Relaxed surfaces of Li4Cd3Ga (P-4m2)

Miller indices refer to the conventional cell with roughly a = 4.6 Å, c = 6.5 Å. A slab's termination, or an adsorbate's site, needn't be the most stable one. Unless it was free, the lattice is the bulk crystal's, which may come from another functional.

A (101) slab (9 Cd, 3 Ga and 12 Li atoms), relaxed in r2SCAN+rVV10 with the first 8 atoms held:
24
Lattice="4.5882 0 0 0 8.0013 0 0 0 24.7657" pbc="T T F"
Li 0 0.012 10.949
Li 2.294 4.151 11.046
Cd 2.294 1.424 11.937
Ga 0 5.424 11.937
Cd 2.294 6.694 12.826
Cd 0 2.839 12.928
Li 0 0.108 13.817
Li 2.294 4.109 13.817
Li 0 2.572 7.323
Li 2.294 6.845 7.361
Cd 2.294 4.055 8.329
Ga 0 0.07 8.351
Cd 2.294 1.326 8.923
Cd 0 5.481 9.03
Li 0 2.726 10.091
Li 2.294 6.766 10.08
Li 0 5.404 14.688
Li 2.294 1.519 14.78
Cd 2.294 6.799 15.819
Ga 0 2.833 15.858
Cd 0 0.225 16.493
Cd 2.294 4.091 16.467
Li 0 5.469 17.445
Li 2.294 1.514 17.499

A (112) slab (15 Cd, 5 Ga and 20 Li atoms), relaxed in r2SCAN+rVV10:
40
Lattice="6.4887 0 0 0 9.2235 0 0 0 23.7275" pbc="T T F"
Li 0.055 0 7.17
Li 4.747 2.252 7.193
Ga 3.219 0.029 7.281
Cd 1.742 2.22 7.262
Li 0.122 4.649 7.342
Cd 3.135 4.625 7.321
Li 4.741 7.004 7.344
Cd 1.74 7.041 7.423
Cd 4.893 0.008 9.455
Cd 6.468 2.386 9.482
Ga 6.457 6.967 9.512
Li 1.565 0 9.583
Cd 4.863 4.734 9.583
Li 3.291 2.359 9.688
Li 3.287 7 9.734
Li 1.604 4.743 9.762
Cd 1.561 6.96 11.834
Li 4.938 6.956 11.837
Cd 3.274 0.094 11.864
Li 6.44 0.094 11.864
Cd 1.561 2.451 11.893
Li 4.938 2.455 11.891
Ga 3.289 4.706 11.864
Li 6.405 4.706 11.864
Li 3.287 2.411 13.993
Li 1.604 4.668 13.966
Li 3.291 7.053 14.039
Li 1.565 0.188 14.144
Cd 4.863 4.677 14.144
Ga 6.457 2.444 14.216
Cd 6.468 7.026 14.246
Cd 4.893 0.18 14.272
Cd 1.74 2.37 16.304
Ga 3.219 0.158 16.447
Li 4.741 2.407 16.383
Li 0.122 4.762 16.385
Cd 3.135 4.786 16.407
Cd 1.742 7.191 16.465
Li 4.747 7.159 16.535
Li 0.055 0.188 16.558

A (111) slab (24 Cd, 8 Ga and 32 Li atoms), relaxed in r2SCAN+rVV10:
64
Lattice="6.4887 0 0 0 14.628 0 0 0 26.0108" pbc="T T F"
Li 0.128 0.39 7.245
Cd 3.157 0.16 7.413
Li 4.75 12.333 7.778
Li 1.497 5.408 7.93
Cd 1.69 12.44 7.866
Cd 5.114 5.064 8.263
Li 0.113 10.205 8.413
Li 3.114 2.933 8.489
Ga 0.213 2.941 8.561
Ga 3.114 10.277 8.585
Li 4.781 8.035 9.112
Cd 1.635 8.098 9.312
Cd 4.947 1.005 9.457
Li 1.561 0.881 9.644
Cd 6.418 13.21 9.968
Cd 3.207 5.895 10.171
Li 3.316 13.219 10.2
Li 0.087 6.005 10.397
Cd 4.882 10.868 10.59
Li 1.522 10.931 10.769
Cd 1.63 3.632 10.854
Li 4.844 3.621 10.891
Ga 6.433 8.733 11.433
Li 3.262 8.823 11.465
Ga 3.252 1.488 11.593
Li 6.481 1.572 11.691
Cd 1.569 13.972 12.251
Li 4.934 14.036 12.29
Li 1.662 6.743 12.432
Cd 4.81 6.695 12.424
Cd 3.269 11.718 12.891
Li 6.422 11.718 12.915
Cd 0.024 4.468 13.12
Li 3.178 4.468 13.096
Li 4.906 9.443 13.579
Cd 1.566 9.491 13.587
Li 1.689 2.15 13.721
Cd 4.814 2.214 13.76
Li 3.237 14.614 14.32
Ga 0.007 0.069 14.418
Li 0.018 7.362 14.546
Ga 3.188 7.453 14.578
Li 1.6 12.564 15.12
Li 4.766 5.255 15.242
Cd 4.875 12.553 15.156
Cd 1.638 5.318 15.42
Li 3.331 10.18 15.614
Li 0.071 2.966 15.811
Cd 6.451 10.291 15.84
Cd 3.174 2.975 16.043
Li 4.806 0.677 16.367
Cd 1.703 0.552 16.554
Cd 4.879 8.087 16.699
Li 1.536 8.15 16.899
Ga 6.359 5.909 17.426
Ga 3.458 13.244 17.45
Li 6.359 13.253 17.522
Li 3.357 5.98 17.597
Cd 1.87 11.121 17.748
Cd 4.934 3.745 18.145
Li 4.741 10.777 18.081
Li 1.505 3.852 18.233
Cd 6.402 1.398 18.598
Li 3.373 1.168 18.766

A (213) slab (21 Cd, 7 Ga and 28 Li atoms), relaxed in r2SCAN+rVV10 with the first 21 atoms held:
56
Lattice="9.2235 0 0 2.2824 10.0024 0 0 0 24.5346" pbc="T T F"
Li 4.743 3.127 10.298
Cd 2.376 4.719 10.614
Ga 6.988 4.719 10.614
Cd 9.231 6.312 10.927
Cd 4.745 6.284 11.048
Li 2.376 7.876 11.362
Li 6.988 7.876 11.362
Li 9.233 9.469 11.677
Li 4.743 9.441 11.794
Ga 4.706 1.031 12.109
Cd 9.317 1.031 12.109
Cd 6.949 2.624 12.423
Cd 2.463 2.595 12.544
Li 4.706 4.188 12.857
Li 9.317 4.188 12.857
Li 6.951 5.78 13.173
Li 2.46 5.753 13.289
Ga 4.706 7.345 13.605
Cd 9.317 7.345 13.605
Cd 6.949 8.938 13.919
Cd 2.463 8.909 14.04
Li 7.091 0.416 7.346
Li 2.174 0.527 7.272
Cd 4.646 2.183 7.723
Ga 9.268 2.204 7.827
Cd 2.273 3.584 7.991
Cd 7.026 3.573 8.111
Li 9.257 5.189 8.349
Li 4.651 5.195 8.398
Li 2.253 6.981 8.634
Li 7.041 6.923 8.785
Cd 4.645 8.382 9.183
Ga 9.267 8.37 9.197
Cd 2.279 9.906 9.291
Cd 7.026 9.899 9.416
Li 2.341 1.477 9.941
Li 7.015 1.475 9.927
Li 9.223 3.218 10.35
Li 2.423 0.434 14.187
Li 7.036 0.444 14.159
Li 4.672 2.14 14.609
Li 9.417 2.085 14.745
Cd 7.044 3.712 15.241
Ga 2.457 3.734 15.291
Cd 9.428 5.215 15.419
Cd 4.693 5.286 15.35
Li 7.061 6.71 15.837
Li 2.456 6.744 16.027
Li 4.702 8.459 16.146
Li 9.436 8.445 16.27
Cd 4.779 0.043 16.551
Ga 2.46 9.884 16.618
Cd 2.352 1.4 16.723
Cd 7.213 1.35 16.807
Li 4.729 3.131 17.207
Li 9.422 3.152 17.294

A (221) slab (42 Cd, 14 Ga and 56 Li atoms), relaxed in r2SCAN+rVV10:
112
Lattice="6.4887 0 0 0 27.0113 0 0 0 25.4027" pbc="T T F"
Li 0.242 2.746 6.866
Ga 2.981 2.579 7.448
Li 4.778 10.964 7.529
Li 1.478 24.571 7.557
Li 3.219 5.47 7.758
Cd 1.904 10.718 7.841
Li 0.111 19.481 7.892
Cd 5.102 24.326 7.971
Cd 0.045 5.508 8.051
Li 4.848 0.444 8.189
Li 1.645 13.997 8.205
Cd 3.084 19.203 8.199
Cd 1.515 0.503 8.324
Li 6.429 8.525 8.363
Ga 3.43 8.598 8.479
Cd 4.82 13.982 8.538
Li 3.115 22.217 8.559
Ga 0.182 22.264 8.659
Li 4.85 16.926 8.928
Cd 1.519 16.986 8.959
Cd 4.913 3.399 9.055
Li 1.458 3.476 9.355
Cd 0.014 11.961 9.517
Cd 3.167 25.543 9.616
Cd 1.732 6.902 9.844
Li 3.306 12.024 9.792
Li 4.818 6.814 9.931
Cd 4.932 20.52 9.917
Li 0.099 25.656 9.867
Li 1.531 20.483 10.15
Ga 3.16 15.234 10.319
Ga 6.453 1.537 10.421
Li 3.244 1.595 10.364
Li 0.062 15.189 10.394
Cd 4.904 9.79 10.53
Li 1.583 9.773 10.622
Cd 1.634 23.4 10.76
Li 4.831 23.424 10.791
Cd 3.257 4.757 11.043
Cd 6.444 18.306 11.011
Li 3.265 18.312 11.085
Li 6.466 4.854 11.168
Cd 1.593 13.241 11.538
Li 4.899 13.312 11.605
Cd 4.791 26.721 11.678
Li 1.697 26.781 11.72
Ga 6.484 7.879 11.802
Li 3.261 7.988 11.879
Ga 3.262 21.45 11.918
Li 6.436 21.525 11.983
Cd 1.594 2.782 12.328
Li 4.898 2.797 12.343
Li 1.628 16.339 12.336
Cd 4.842 16.295 12.308
Cd 3.272 11.13 12.597
Li 6.443 11.159 12.569
Cd 0.028 24.711 12.806
Li 3.199 24.682 12.834
Li 1.654 6.032 13.06
Cd 4.838 6.047 13.075
Cd 1.597 19.545 13.095
Li 4.872 19.501 13.067
Li 3.191 14.316 13.42
Li 0.016 0.841 13.523
Ga 0.017 14.391 13.485
Ga 3.24 0.951 13.601
Cd 1.547 9.119 13.724
Li 4.941 9.06 13.682
Li 1.655 22.528 13.798
Cd 4.838 22.6 13.865
Li 3.222 3.976 14.235
Li 0.021 17.528 14.318
Cd 0.012 4.073 14.36
Cd 3.2 17.535 14.391
Li 1.586 12.416 14.612
Cd 4.878 12.441 14.643
Li 4.827 26.068 14.781
Cd 1.66 26.051 14.872
Li 0 7.235 15.039
Ga 3.209 7.292 14.982
Li 3.306 20.652 15.009
Ga 6.404 20.607 15.084
Li 4.775 15.358 15.253
Li 1.574 2.015 15.472
Li 3.343 10.184 15.535
Cd 1.688 15.321 15.486
Cd 4.977 1.928 15.558
Li 0.062 23.817 15.611
Cd 6.412 10.298 15.787
Cd 3.258 23.88 15.886
Li 4.703 5.354 16.047
Cd 1.669 5.43 16.348
Cd 4.764 18.855 16.444
Li 1.606 18.915 16.475
Ga 3.426 13.576 16.743
Li 6.359 13.623 16.844
Ga 0.185 0.231 16.924
Cd 1.576 21.858 16.864
Li 3.184 0.304 17.04
Cd 4.759 8.327 17.079
Li 1.604 8.386 17.214
Cd 6.328 16.637 17.204
Li 4.889 21.844 17.197
Cd 3.289 3.322 17.352
Cd 1.857 11.514 17.432
Li 3.355 16.36 17.511
Li 6.463 3.36 17.645
Cd 5.148 25.122 17.562
Li 4.722 11.269 17.845
Li 1.533 24.876 17.874
Ga 6.225 6.251 17.955
Li 3.487 6.083 18.537

A (113) slab (36 Cd, 12 Ga and 48 Li atoms), relaxed in r2SCAN+rVV10:
96
Lattice="6.4887 0 0 0 23.4692 0 0 0 25.254" pbc="T T F"
Li 0.06 23.086 7.224
Cd 2.989 23.084 7.428
Li 4.74 2.108 7.737
Cd 1.678 2.09 7.756
Li 1.509 13.673 7.805
Li 0.09 4.379 7.914
Ga 3.169 4.32 8.028
Ga 0.102 16.086 8.041
Li 3.279 16.093 8.063
Cd 5.081 13.898 8.157
Li 4.694 6.589 8.323
Li 1.533 18.355 8.336
Cd 1.791 6.57 8.412
Cd 5.098 18.271 8.52
Li 0.105 8.941 8.871
Cd 0.035 20.717 8.916
Li 3.343 20.656 8.914
Cd 3.1 8.988 9.023
Cd 1.557 11.308 9.526
Li 4.837 11.349 9.517
Cd 4.9 23.001 9.552
Li 1.534 23.006 9.73
Ga 6.455 1.781 9.896
Ga 3.145 13.511 10.011
Li 3.269 1.764 10.11
Cd 4.879 4.029 10.157
Li 1.551 3.987 10.321
Li 0.141 13.486 10.322
Cd 1.629 15.779 10.31
Li 4.846 15.767 10.449
Cd 6.454 6.393 10.572
Cd 3.223 18.127 10.666
Li 3.276 6.333 10.851
Li 0.099 18.104 10.914
Cd 4.894 8.713 11.241
Li 4.878 20.391 11.323
Cd 1.654 20.451 11.274
Li 1.519 8.668 11.392
Li 3.182 10.837 11.723
Ga 6.487 10.916 11.805
Ga 3.279 22.639 11.77
Li 6.451 22.579 11.823
Li 4.958 1.335 12.165
Cd 1.557 1.366 12.198
Cd 4.765 13.081 12.245
Li 1.738 13.03 12.314
Cd 3.281 3.679 12.552
Li 6.415 3.671 12.575
Cd 0.036 15.379 12.702
Li 3.171 15.387 12.679
Li 4.982 6.029 12.94
Cd 1.52 5.977 13.009
Li 1.713 17.723 13.089
Cd 4.801 17.692 13.056
Ga 3.243 8.142 13.449
Li 3.207 19.948 13.431
Li 6.427 8.221 13.531
Ga 0.035 19.888 13.484
Li 4.764 10.39 13.862
Li 1.633 22.136 13.931
Cd 1.65 10.345 14.013
Cd 4.898 22.077 13.98
Li 3.344 0.954 14.34
Li 0.031 12.725 14.403
Cd 6.467 0.932 14.588
Cd 3.21 12.665 14.682
Li 1.601 3.291 14.805
Cd 4.873 3.28 14.944
Li 3.386 5.572 14.932
Li 4.795 15.071 14.933
Cd 1.634 15.029 15.097
Li 0.025 17.294 15.143
Ga 6.39 5.547 15.243
Ga 3.211 17.277 15.358
Li 4.778 19.521 15.524
Li 1.592 7.709 15.737
Cd 4.802 7.751 15.728
Cd 1.656 19.526 15.702
Cd 6.344 10.07 16.231
Cd 3.279 21.81 16.338
Li 0.099 21.871 16.34
Li 3.35 10.117 16.383
Cd 1.854 0.787 16.734
Cd 5.036 12.488 16.842
Li 4.777 0.703 16.918
Li 1.449 12.469 16.931
Cd 1.837 5.16 17.097
Li 0.035 2.966 17.191
Ga 3.346 2.972 17.213
Ga 6.413 14.738 17.226
Li 3.335 14.679 17.34
Li 4.754 5.385 17.449
Li 1.496 16.95 17.517
Cd 4.923 16.968 17.498
Cd 6.233 19.444 17.826
Li 3.304 19.442 18.03

A (210) slab (18 Cd, 6 Ga and 24 Li atoms), relaxed in r2SCAN+rVV10 with the first 16 atoms held:
48
Lattice="6.5551 0 0 0 10.2595 0 0 0 25.6655" pbc="T T F"
Li 1.724 0 11.294
Cd 4.828 0 11.294
Cd 0 5.13 11.294
Li 3.278 5.13 11.294
Cd 1.727 3.078 12.32
Li 4.831 3.078 12.32
Li 0 8.208 12.32
Ga 3.278 8.208 12.32
Cd 0 1.026 13.346
Li 3.278 1.026 13.346
Li 1.724 6.156 13.346
Cd 4.828 6.156 13.346
Li 0 4.104 14.372
Ga 3.278 4.104 14.372
Cd 1.727 9.234 14.372
Li 4.831 9.234 14.372
Li 3.098 3.617 6.916
Li 1.769 8.426 7.047
Cd 0.128 3.142 7.37
Cd 4.721 8.117 7.432
Li 4.811 0.95 8.002
Cd 1.849 1.023 8.073
Li 0.132 6.042 8.134
Ga 3.069 6.122 8.126
Cd 4.765 4.165 9.184
Cd 0.051 9.291 9.19
Li 1.798 4.083 9.38
Li 3.201 9.269 9.353
Ga 3.308 2.023 10.235
Li 6.516 2.038 10.288
Cd 1.704 7.184 10.281
Li 4.845 7.157 10.293
Li 1.752 2.098 15.415
Cd 4.799 2.087 15.448
Li 3.284 7.181 15.421
Cd 0.007 7.197 15.459
Li 4.932 5.038 16.215
Li 6.446 10.191 16.232
Ga 3.361 10.227 16.447
Cd 1.69 5.1 16.472
Cd 6.453 3.137 17.571
Li 1.762 8.26 17.643
Cd 4.897 8.253 17.581
Li 3.369 3.283 17.794
Cd 1.524 0.922 18.197
Ga 3.535 6.065 18.185
Li 5.035 0.724 18.545
Li 6.335 5.901 18.573

A (100) slab (9 Cd, 3 Ga and 12 Li atoms), relaxed in r2SCAN+rVV10 with the first 8 atoms held:
24
Lattice="4.5882 0 0 0 6.5551 0 0 0 25.8505" pbc="T T F"
Li 0 0 11.778
Li 2.294 1.724 11.778
Ga 0 3.278 11.778
Cd 2.294 4.828 11.778
Cd 2.294 0 14.072
Cd 0 1.727 14.072
Li 2.294 3.278 14.072
Li 0 4.831 14.072
Li 2.294 1.818 7.065
Cd 2.294 4.735 7.146
Li 0 6.404 7.207
Ga 0 3.386 7.255
Cd 0 1.709 9.441
Cd 2.294 6.54 9.399
Li 2.294 3.271 9.517
Li 0 4.857 9.626
Li 0 6.507 16.207
Li 2.294 1.733 16.335
Ga 0 3.298 16.387
Cd 2.294 4.832 16.435
Cd 0 1.589 18.529
Li 0 4.956 18.582
Cd 2.294 0.023 18.709
Li 2.294 3.203 18.762
